Relaxed surfaces of FeBe3H4 (P-43m)

Miller indices refer to the conventional cell with roughly a = 4.0 Å. A slab's termination, or an adsorbate's site, needn't be the most stable one. Unless it was free, the lattice is the bulk crystal's, which may come from another functional.

A (310) slab (48 Be, 16 Fe and 64 H atoms), relaxed in PBEsol with the first 52 atoms held:
128
Lattice="8.3023 0 0 0 13.1271 0 0 0 24.6417" pbc="T T F"
H 3.255 0.179 10.441
H 7.406 0.179 10.441
Be 0 3.282 10.352
Be 4.151 3.282 10.352
Be 0 9.845 10.352
Be 4.151 9.845 10.352
H 0.896 4.684 10.829
H 5.048 4.684 10.829
Fe 0 1.313 11.008
Be 2.076 1.313 11.008
Fe 4.151 1.313 11.008
Be 6.227 1.313 11.008
H 0.896 11.069 11.187
H 5.048 11.069 11.187
H 3.255 2.447 11.575
H 7.406 2.447 11.575
Be 0 5.907 11.664
Be 4.151 5.907 11.664
Be 0 12.471 11.664
Be 4.151 12.471 11.664
H 3.255 9.368 11.754
H 7.406 9.368 11.754
H 0.896 0.746 12.142
H 5.048 0.746 12.142
Fe 0 10.502 12.321
Be 2.076 10.502 12.321
Fe 4.151 10.502 12.321
Be 6.227 10.502 12.321
H 0.896 7.131 12.5
H 5.048 7.131 12.5
H 3.255 11.636 12.888
H 7.406 11.636 12.888
Be 0 1.969 12.977
Be 4.151 1.969 12.977
Be 0 8.533 12.977
Be 4.151 8.533 12.977
H 3.255 5.43 13.067
H 7.406 5.43 13.067
H 0.896 9.935 13.455
H 5.048 9.935 13.455
Fe 0 6.564 13.634
Be 2.076 6.564 13.634
Fe 4.151 6.564 13.634
Be 6.227 6.564 13.634
H 0.896 3.192 13.812
H 5.048 3.192 13.812
H 3.255 7.697 14.201
H 7.406 7.697 14.201
Be 0 4.594 14.29
Be 4.151 4.594 14.29
Be 0 11.158 14.29
Be 4.151 11.158 14.29
H 2.271 11.486 7.065
H 5.741 9.064 7.26
H 4.319 10.333 7.29
H 0.023 10.206 7.448
H 1.656 8.726 7.475
H 3.704 2.703 7.64
H 8.062 8.024 7.697
Fe 2.243 12.911 7.749
H 3.83 12.913 7.702
H 0.654 12.829 7.839
H 3.886 8.202 7.857
Be 2.352 2.154 7.988
H 8.241 5.393 8.143
Be 1.112 11.162 8.204
Be 3.399 11.198 8.202
Be 3.278 3.976 8.284
Be 6.844 8.897 8.278
Be 1.049 3.985 8.434
H 4.795 4.804 8.446
Fe 4.724 9.343 8.436
Fe 0.547 9.155 8.482
Be 2.593 9.121 8.652
Be 3.547 0.658 9.041
Be 0.289 7.176 9.059
Be 4.524 7.317 9.083
Be 1.008 0.6 9.188
H 8.117 1.82 9.553
H 7.126 4.147 9.598
Be 6.153 5.44 9.57
Be 2.029 5.581 9.565
H 5.463 8.585 9.582
Fe 8.27 5.212 9.687
Fe 4.081 5.289 9.739
H 5.08 1.376 9.755
H 1.182 8.554 9.767
H 3.385 6.633 10.1
H 7.418 6.414 10.246
H 3.005 4.637 10.625
H 7.157 3.239 14.017
H 3.267 1.463 14.396
H 7.537 1.244 14.542
Fe 8.232 2.587 14.902
H 0.929 6.5 14.886
H 5.333 12.449 14.875
Fe 4.119 2.664 14.955
H 2.975 3.73 15.043
Be 6.18 2.295 15.077
Be 2.002 2.436 15.071
H 3.965 6.056 15.088
H 1.312 12.418 15.06
Be 5.159 7.277 15.454
Be 0.373 0.559 15.559
Be 4.44 0.7 15.582
Be 7.698 7.219 15.601
Be 6.744 11.882 15.989
H 0.644 3.072 16.196
Be 5.2 3.891 16.208
Fe 0.573 11.66 16.206
Fe 4.699 11.849 16.16
Be 7.429 3.9 16.358
Be 5.263 9.841 16.437
Be 7.55 9.805 16.439
Be 2.693 12.106 16.364
H 4.09 2.484 16.498
Be 6.503 5.722 16.654
H 4.805 8.174 16.803
H 8.037 12.802 16.785
Fe 6.394 8.093 16.892
H 7.981 8.091 16.94
H 3.91 12.98 16.945
H 7.856 5.173 17.001
H 4.174 10.797 17.194
H 5.807 12.277 17.167
H 0.168 10.67 17.352
H 1.589 11.939 17.382
H 6.422 9.517 17.576

A (310) slab (24 Be, 8 Fe and 32 H atoms), relaxed in PBEsol with the first 28 atoms held:
64
Lattice="4.1511 0 0 0 13.1271 0 0 0 26.4319" pbc="T T F"
H 0.896 12.381 11.008
H 3.255 3.759 11.396
Be 0 0.656 11.486
Be 0 7.22 11.486
H 3.255 10.68 11.575
H 0.896 2.058 11.963
Fe 0 11.814 12.142
Be 2.076 11.814 12.142
H 0.896 8.443 12.321
H 3.255 12.948 12.709
Be 0 3.282 12.798
Be 0 9.845 12.798
H 3.255 6.742 12.888
H 0.896 11.247 13.276
Fe 0 7.876 13.455
Be 2.076 7.876 13.455
H 0.896 4.505 13.634
H 3.255 9.01 14.022
Be 0 5.907 14.111
Be 0 12.471 14.111
H 3.255 2.804 14.201
H 0.896 7.309 14.589
Fe 0 3.938 14.767
Be 2.076 3.938 14.767
H 0.896 0.567 14.946
H 3.255 5.072 15.334
Be 0 1.969 15.424
Be 0 8.533 15.424
H 3.243 9.333 7.814
H 1.118 9.368 7.753
Fe 0.105 10.389 8.336
Be 2.173 10.285 8.54
H 3.551 7.215 8.565
H 1.127 11.49 8.748
H 1.402 7.33 8.759
H 3.241 11.464 8.828
Be 0.17 8.587 9.202
H 3.397 5.414 9.512
Fe 0.344 6.531 9.583
Be 2.468 6.77 9.754
H 1.071 3.35 9.924
Be 0.114 11.003 10.225
H 3.237 1.448 10.398
Be 0.207 4.629 10.471
H 1.362 5.773 10.499
Be 2.079 2.505 10.815
Fe 0.012 2.644 10.879
H 3.173 12.048 15.356
H 2.929 1.068 15.986
H 1.4 9.204 16.147
Fe 4.049 13.109 16.068
H 0.28 3.411 16.213
Be 0.628 5.126 16.318
Be 1.981 12.853 16.37
Be 0.22 11.022 16.521
H 3.623 7.91 16.997
H 0.573 0.81 17.223
Be 0.828 6.982 17.265
Fe 0.498 9.039 17.384
Be 2.568 9.388 17.47
Be 0.087 12.577 18.013
H 1.457 8.105 18.205
Be 0.608 10.662 18.61
H 3.879 9.274 18.736

A (310) slab (24 Be, 8 Fe and 32 H atoms), relaxed in PBEsol with the first 28 atoms held:
64
Lattice="4.1511 0 0 0 13.1271 0 0 0 26.4319" pbc="T T F"
H 0.896 12.381 11.008
H 3.255 3.759 11.396
Be 0 0.656 11.486
Be 0 7.22 11.486
H 3.255 10.68 11.575
H 0.896 2.058 11.963
Fe 0 11.814 12.142
Be 2.076 11.814 12.142
H 0.896 8.443 12.321
H 3.255 12.948 12.709
Be 0 3.282 12.798
Be 0 9.845 12.798
H 3.255 6.742 12.888
H 0.896 11.247 13.276
Fe 0 7.876 13.455
Be 2.076 7.876 13.455
H 0.896 4.505 13.634
H 3.255 9.01 14.022
Be 0 5.907 14.111
Be 0 12.471 14.111
H 3.255 2.804 14.201
H 0.896 7.309 14.589
Fe 0 3.938 14.767
Be 2.076 3.938 14.767
H 0.896 0.567 14.946
H 3.255 5.072 15.334
Be 0 1.969 15.424
Be 0 8.533 15.424
H 3.701 9.14 7.732
H 1.548 8.952 7.996
H 1.209 6.264 8.483
H 3.486 6.505 8.492
Fe 0.563 10.063 8.47
Be 2.663 9.893 8.659
H 3.677 11.178 8.809
H 1.592 11.053 9.098
Be 0.424 8.282 9.344
Be 2.331 6.394 9.521
Fe 0.26 6.241 9.712
H 1.013 2.012 9.782
H 3.248 1.612 10.197
Be 0.333 10.827 10.309
Be 2.123 2.635 10.716
Be 0.752 4.538 10.698
H 3.328 5.838 10.73
Fe 0.075 2.656 10.842
H 1.299 6.108 10.864
H 3.173 12.051 15.353
H 2.931 1.068 15.99
H 1.403 9.205 16.145
Fe 4.05 13.109 16.066
H 0.26 3.412 16.217
Be 0.642 5.128 16.314
Be 1.981 12.85 16.367
Be 0.227 11.021 16.52
H 3.631 7.907 16.998
H 0.572 0.808 17.223
Be 0.846 6.985 17.254
Fe 0.504 9.039 17.384
Be 2.574 9.387 17.471
Be 0.09 12.572 18.011
H 1.462 8.106 18.207
Be 0.615 10.663 18.611
H 3.885 9.275 18.736

A (110) slab (24 Be, 8 Fe and 32 H atoms), relaxed in PBEsol with the first 24 atoms held:
64
Lattice="7.19 0 0 2.3967 6.7788 0 0 0 25.8812" pbc="T T F"
Fe 0 0 11.473
H 5.637 0 11.473
H 0.518 1.464 11.473
Be 5.992 1.695 11.473
H 3.241 3.389 11.473
Fe 4.793 3.389 11.473
H 5.311 4.853 11.473
Be 3.595 5.084 11.473
H 5.311 2.657 12.741
H 2.914 6.047 12.741
Be 1.198 0.847 12.941
Be 3.595 2.542 12.941
Be 5.992 4.237 12.941
Be 8.388 5.931 12.941
H 2.914 0.963 13.14
H 7.708 4.352 13.14
Be 3.595 0 14.408
H 0.844 1.695 14.408
Fe 2.397 1.695 14.408
H 2.914 3.159 14.408
Be 1.198 3.389 14.408
H 5.637 5.084 14.408
Fe 7.19 5.084 14.408
H 7.708 6.548 14.408
H 2.679 1.295 7.214
H 7.431 4.743 7.42
H 5.494 5.293 7.67
H 7.558 6.753 7.67
Be 4.129 1.008 8.108
H 7.932 2.131 8.101
H 2.537 3.4 8.101
Be 4.864 6.611 8.108
Be 8.146 3.732 8.347
Fe 2.24 1.916 8.617
Fe 6.786 5.655 8.559
H 7.405 4.78 9.679
Be 3.327 0.379 9.854
Be 1.032 0.871 9.879
Be 3.628 2.706 9.879
Be 5.629 4.537 9.865
Be 8.226 6.373 9.865
H 1.805 2.531 9.963
H 5.724 2.872 10.343
H 2.574 5.729 10.343
Be 6.207 3.642 15.645
Be 8.877 5.53 15.645
Be 1.447 0.339 15.676
Be 3.992 2.138 15.676
H 2.304 1.825 15.936
H 7.093 5.222 15.939
H 4.909 1.181 16.784
H 4.44 5.933 16.784
Be 6.507 0.97 17.029
Be 4.107 4.357 17.029
H 0.91 0.849 17.205
H 3.689 2.814 17.205
Fe 5.25 2.638 17.263
Fe 2.953 6.098 17.263
Be 7.026 3.527 17.786
Be 8.713 4.72 17.786
H 5.381 3.975 18.055
H 8.839 6.42 18.055
H 6.411 2.09 18.188
H 3.082 4.82 18.188

A (321) slab (30 Be, 10 Fe and 40 H atoms), relaxed in PBEsol with the first 31 atoms held:
80
Lattice="7.19 0 0 2.3967 8.9675 0 0 0 25.638" pbc="T T F"
Be 3.595 2.882 10.802
Be 8.388 7.366 10.802
H 1.879 2.664 10.877
Fe 2.397 1.281 11.357
H 3.949 1.281 11.357
Be 3.595 5.765 11.357
H 1.879 5.939 11.508
H 4.276 4.207 11.685
Be 5.992 4.163 11.911
Be 3.595 8.647 11.911
H 9.069 8.429 11.987
Be 1.198 2.562 12.466
Fe 2.397 7.046 12.466
H 3.949 7.046 12.466
H 6.672 2.737 12.617
H 1.879 1.004 12.794
Be 3.595 0.961 13.021
Be 8.388 5.445 13.021
H 6.672 5.226 13.096
H 1.553 3.843 13.576
Fe 7.19 3.843 13.576
Be 8.388 8.327 13.576
H 6.672 8.501 13.727
H 1.879 6.769 13.904
Be 5.992 2.242 14.13
Be 3.595 6.726 14.13
H 4.276 2.024 14.206
Fe 4.793 0.641 14.685
H 6.346 0.641 14.685
Be 5.992 5.124 14.685
H 4.276 5.299 14.836
H 7.9 4.998 7.291
H 1.473 2.376 7.777
H 6.657 3.391 7.764
Fe 7.158 1.965 8.143
Be 8.191 3.812 8.136
H 8.393 7.589 8.129
H 5.639 1.66 8.286
H 6.443 6.569 8.287
Be 8.122 5.906 8.44
H 0.478 0.505 8.462
H 6.461 8.841 8.614
Be 6.086 0.241 8.897
H 4.429 5.477 9.096
H 4.316 3.343 9.245
Fe 7.23 7.59 9.198
Be 5.998 3.047 9.331
Be 2.825 4.685 9.383
Be 5.853 6.156 9.71
Be 1.034 1.615 9.779
Be 3.665 0.044 10.116
H 6.272 4.537 10.2
Fe 4.706 4.465 10.253
H 1.96 0.166 10.373
H 6.594 7.43 10.605
H 6.322 3.589 14.829
H 4.541 7.705 15.022
Be 0.978 2.365 15.132
H 3.073 3.541 15.223
Be 6.188 7.834 15.298
Be 8.112 4.442 15.578
Be 2.715 1.051 15.777
Fe 4.799 6.384 15.829
Be 4.213 2.423 15.914
H 7.299 8.831 16.039
Be 6.328 0.921 16.195
Be 3.664 4.79 16.464
Be 3.794 8.187 16.519
Fe 2.396 3.177 16.564
Be 6.12 5.113 16.837
H 3.598 6.558 16.831
H 2.105 4.688 16.927
H 5.853 6.856 16.887
Fe 0.956 1.205 16.987
H 2.292 0.376 17.172
Be 7.537 3.349 17.226
H 3.853 3.201 17.267
H 2.528 8.875 17.331
H 6.772 1.931 17.412
H 1.61 2.64 17.914

A (210) slab (36 Be, 12 Fe and 48 H atoms), relaxed in PBEsol with the first 34 atoms held:
96
Lattice="8.3023 0 0 0 9.2822 0 0 0 25.2787" pbc="T T F"
Be 0 0 10.783
Be 4.151 0 10.783
H 0.896 1.456 11.057
H 5.048 1.456 11.057
H 3.255 6.223 11.31
H 7.406 6.223 11.31
Be 0 2.785 11.711
Be 4.151 2.785 11.711
Fe 0 7.426 11.711
Be 2.076 7.426 11.711
Fe 4.151 7.426 11.711
Be 6.227 7.426 11.711
H 3.255 8.629 12.112
H 7.406 8.629 12.112
H 0.896 4.114 12.365
H 5.048 4.114 12.365
Be 0 5.569 12.639
Be 4.151 5.569 12.639
H 0.896 7.025 12.914
H 5.048 7.025 12.914
H 3.255 2.51 13.167
H 7.406 2.51 13.167
Fe 0 3.713 13.568
Be 2.076 3.713 13.568
Fe 4.151 3.713 13.568
Be 6.227 3.713 13.568
Be 0 8.354 13.568
Be 4.151 8.354 13.568
H 3.255 4.916 13.968
H 7.406 4.916 13.968
H 0.896 0.401 14.221
H 5.048 0.401 14.221
Be 0 1.856 14.496
Be 4.151 1.856 14.496
H 4.635 9.044 7.238
H 0.375 8.738 7.43
H 0.49 4.381 7.602
Be 0.25 7.328 7.724
H 2.793 4.433 7.83
H 6.954 6.809 7.86
Fe 3.691 5.716 8.023
Be 1.586 5.545 8.148
Fe 7.819 5.519 8.08
H 4.725 6.889 8.118
Be 4.489 0.545 8.34
H 8.009 1.933 8.313
Be 5.714 5.66 8.344
H 3.584 1.994 8.427
Be 0.223 0.371 8.522
H 2.641 6.693 8.689
H 6.791 4.57 8.805
Be 4.115 3.929 8.915
Be 8.265 3.796 9.045
H 5.392 2.898 9.317
H 1.252 2.921 9.542
Be 2.251 1.496 9.722
Be 6.347 1.521 9.71
Fe 0.153 1.853 9.809
Fe 4.29 1.914 9.811
Be 3.938 6.521 9.801
Be 8.273 6.337 9.876
H 7.378 2.862 10.308
H 3.33 3.049 10.308
H 0.919 7.791 10.516
H 5.048 7.768 10.493
H 5.071 3.347 14.763
H 0.897 3.371 14.786
H 7.481 8.09 14.971
H 3.227 8.277 14.97
Be 4.122 4.802 15.402
Fe 4.304 0.004 15.469
Be 8.089 4.617 15.477
Fe 0.139 9.225 15.468
Be 2.196 0.335 15.569
Be 6.402 0.36 15.557
H 5.403 8.217 15.737
H 1.241 8.241 15.962
Be 4.114 7.343 16.234
Be 8.266 7.21 16.364
H 2.64 6.569 16.474
H 6.792 4.446 16.59
Be 4.375 1.486 16.757
Be 0.338 1.311 16.939
Be 1.563 5.479 16.935
H 7.735 9.145 16.852
H 3.858 9.206 16.966
Be 5.737 5.594 17.131
H 0.574 4.25 17.16
Fe 3.668 5.619 17.199
Fe 7.842 5.423 17.256
H 2.802 4.33 17.419
H 6.944 6.706 17.449
Be 4.401 3.81 17.555
H 4.641 6.758 17.677
H 4.526 2.4 17.849
H 0.484 2.095 18.041
